Relaxed crystal structures

Cs2PdSe4 (C2/m), relaxed in r2SCAN+rVV10:
{"group": "C2/m", "cell": {"a": 11.413, "b": 8.489, "c": 5.131, "beta": 112.36}, "sites": [["Pd", "2a", 0, 0, 0], ["Cs", "4i", 0.2872, 0, 0.6008], ["Se", "8j", 0.047, 0.2234, 0.7505]]}

Cs2PdSe4 (I-42d), relaxed in r2SCAN+rVV10:
{"group": "I-42d", "cell": {"a": 10.212, "c": 8.902}, "sites": [["Pd", "4a", 0, 0, 0], ["Cs", "8d", 0.4839, 0.25, 0.125], ["Se", "16e", 0.1405, 0.1976, 0.0048]]}

Cs2PtSe4 (C2/m), relaxed in r2SCAN+rVV10:
{"group": "C2/m", "cell": {"a": 11.484, "b": 8.445, "c": 5.124, "beta": 113.58}, "sites": [["Pt", "2a", 0, 0, 0], ["Cs", "4i", 0.2952, 0, 0.599], ["Se", "8j", 0.0552, 0.2174, 0.7525]]}

Rb2PdSe4 (C2/m), relaxed in r2SCAN+rVV10:
{"group": "C2/m", "cell": {"a": 10.567, "b": 8.374, "c": 5.136, "beta": 111.12}, "sites": [["Pd", "2a", 0, 0, 0], ["Rb", "4i", 0.2902, 0, 0.602], ["Se", "8j", 0.0516, 0.2256, 0.7482]]}

Cs2NiSe4 (C2/m), relaxed in r2SCAN+rVV10:
{"group": "C2/m", "cell": {"a": 11.421, "b": 8.362, "c": 5.043, "beta": 111.99}, "sites": [["Ni", "2a", 0, 0, 0], ["Cs", "4i", 0.2857, 0, 0.5906], ["Se", "8j", 0.0412, 0.2131, 0.7591]]}

Cs2PdSe4 (Ibam), relaxed in r2SCAN+rVV10:
{"group": "Ibam", "cell": {"a": 6.58, "b": 14.219, "c": 10.231}, "sites": [["Pd", "4c", 0, 0, 0], ["Cs", "8j", 0.1008, 0.3546, 0], ["Se", "16k", 0.1102, 0.1198, 0.1599]]}

Cs2PdSe4 (C2/m), relaxed in r2SCAN+rVV10:
{"group": "C2/m", "cell": {"a": 6.655, "b": 14.702, "c": 5.167, "beta": 109.35}, "sites": [["Pd", "2a", 0, 0, 0], ["Cs", "4g", 0, 0.3574, 0], ["Se", "8j", 0.0772, 0.1277, 0.3238]]}

Cs2PdSe4 (Pmna), relaxed in r2SCAN+rVV10:
{"group": "Pmna", "cell": {"a": 8.599, "b": 5.134, "c": 10.635}, "sites": [["Cs", "4h", 0, 0.3011, 0.2849], ["Pd", "2a", 0, 0, 0], ["Se", "8i", 0.22, 0.2887, 0.9539]]}

Cs2PdSe4 (Cmcm), relaxed in r2SCAN+rVV10:
{"group": "Cmcm", "cell": {"a": 8.352, "b": 11.577, "c": 9.114}, "sites": [["Pd", "4c", 0, 0.0841, 0.25], ["Cs", "4c", 0, 0.3964, 0.25], ["Cs", "4c", 0, 0.7782, 0.25], ["Se", "16h", 0.2119, 0.091, 0.0582]]}

Cs2TeSe4 (Cmcm), relaxed in r2SCAN:
{"group": "Cmcm", "cell": {"a": 8.956, "b": 12.03, "c": 9.512}, "sites": [["Te", "4c", 0, 0.0972, 0.25], ["Cs", "4c", 0, 0.4262, 0.25], ["Cs", "4c", 0, 0.774, 0.25], ["Se", "16h", 0.2251, 0.0936, 0.0384]]}

PbCd2Se4 (P-3m1), relaxed in r2SCAN:
{"group": "P-3m1", "cell": {"a": 4.439, "c": 12.674}, "sites": [["Pb", "1a", 0, 0, 0], ["Se", "2d", "1/3", "2/3", 0.1268], ["Cd", "2d", "1/3", "2/3", 0.3239], ["Se", "2c", 0, 0, 0.4022]]}
